Relaxed structures: In0.5Ga0.5P/In0.875Al0.0625Ga0.0625P on GaAs(001)

Each layer is strained to the substrate's lattice, and an alloy is one quasirandom cell.

Bulk In0.875Al0.0625Ga0.0625P, strained in its (001) plane (1 Al, 1 Ga, 14 In and 16 P atoms), relaxed in r2SCAN+rVV10:
32
Lattice="7.9917 0 0 0 7.9917 0 0 0 12.0385" pbc="T T T"
Al 4.015 4.017 0.721
In 7.977 4.018 0.725
In 4.012 7.97 0.721
In 7.974 7.966 0.722
P 2.1 4.012 2.133
P 5.893 3.998 2.159
P 1.996 7.984 2.23
P 5.995 0 2.256
In 2.013 2.024 3.732
In 5.98 2.023 3.736
In 2.012 5.973 3.73
In 5.979 5.971 3.733
P 7.99 5.983 5.244
P 4.007 2.001 5.291
P 7.981 2.008 5.269
P 3.996 5.992 5.266
In 4.019 4.012 6.802
In 7.967 4.012 6.8
In 4.017 7.975 6.803
In 7.966 7.975 6.802
P 2.006 0.002 8.302
P 1.999 3.994 8.279
P 5.991 4.093 8.376
P 5.979 7.891 8.398
In 2.023 2.012 9.811
In 5.971 2.01 9.811
In 2.02 5.979 9.81
Ga 5.976 5.976 9.81
P 7.894 5.992 11.191
P 0.002 1.994 11.286
P 4.095 5.896 11.284
P 3.997 2.099 11.381

A superlattice of the two layers (2 Al, 13 Ga, 33 In and 48 P atoms), relaxed in r2SCAN:
96
Lattice="7.9917 0 0 0 7.9917 0 0 0 35.0523" pbc="T T T"
Ga 4.005 4.009 0.629
Ga 7.975 4.015 0.617
Ga 4.01 7.975 0.641
In 7.974 7.983 0.624
P 1.993 3.998 1.895
P 2.104 0.007 2.005
P 5.989 4.074 1.965
P 5.884 7.903 2.077
Ga 5.952 5.952 3.428
In 2.041 2.041 3.482
In 5.958 2.03 3.476
In 2.03 5.96 3.474
P 7.868 5.99 4.805
P 0.002 1.992 4.944
P 4.113 5.887 4.928
P 4.002 2.111 5.067
Ga 4.041 4.041 6.413
In 7.955 4.035 6.402
In 7.944 7.944 6.406
In 4.033 7.955 6.408
P 2.106 4.108 7.769
P 5.891 4.002 7.888
P 1.993 7.879 7.883
P 5.989 0.005 8.002
In 2.03 2.031 9.236
Ga 2.035 5.957 9.23
Ga 5.964 5.966 9.242
Ga 5.955 2.036 9.256
P 0.001 5.891 10.494
P 7.882 2.105 10.606
P 4.001 5.99 10.598
P 4.101 1.994 10.711
Ga 7.95 4.038 11.95
Ga 4.027 4.03 11.959
Ga 4.037 7.949 11.975
In 7.955 7.956 11.971
P 1.994 4.003 13.193
P 5.986 4.108 13.324
P 2.111 7.99 13.312
P 5.883 7.873 13.442
In 2.044 2.041 14.777
In 5.953 2.032 14.789
Ga 5.948 5.95 14.821
In 2.033 5.955 14.789
P 0.008 1.996 16.236
P 7.897 5.984 16.158
P 4.081 5.87 16.295
P 3.994 2.115 16.375
In 7.979 4.01 17.734
In 4.007 7.971 17.733
In 7.977 7.967 17.721
Al 4.011 4.009 17.77
P 2.09 4.008 19.162
P 5.903 3.995 19.181
P 1.991 7.985 19.242
P 5.998 0.001 19.26
In 2.009 5.976 20.748
In 5.984 5.974 20.746
In 2.011 2.019 20.752
In 5.984 2.017 20.751
P 4.009 1.999 22.304
P 7.981 2.006 22.288
P 3.999 5.993 22.278
P 7.99 5.985 22.262
In 4.021 4.013 23.816
In 7.968 4.012 23.817
In 4.019 7.975 23.817
In 7.968 7.975 23.819
P 2.007 0.002 25.314
P 2 3.995 25.295
P 5.993 4.094 25.393
P 5.982 7.892 25.411
In 2.022 2.01 26.826
In 5.977 2.008 26.824
In 2.019 5.982 26.825
Ga 5.981 5.981 26.825
P 7.896 5.996 28.213
P 0.004 1.992 28.308
P 4.096 5.905 28.292
P 3.999 2.09 28.388
Al 4.016 4.017 29.746
In 7.978 4.018 29.782
In 4.013 7.971 29.783
In 7.975 7.966 29.793
P 2.12 4.013 31.165
P 5.875 4 31.192
P 5.992 0.001 31.33
P 2 7.985 31.302
In 2.041 2.045 32.782
In 5.956 2.043 32.788
In 2.039 5.955 32.779
In 5.954 5.953 32.786
P 7.985 2.115 34.277
P 0.001 5.884 34.256
P 4.008 1.999 34.393
P 3.995 5.993 34.374
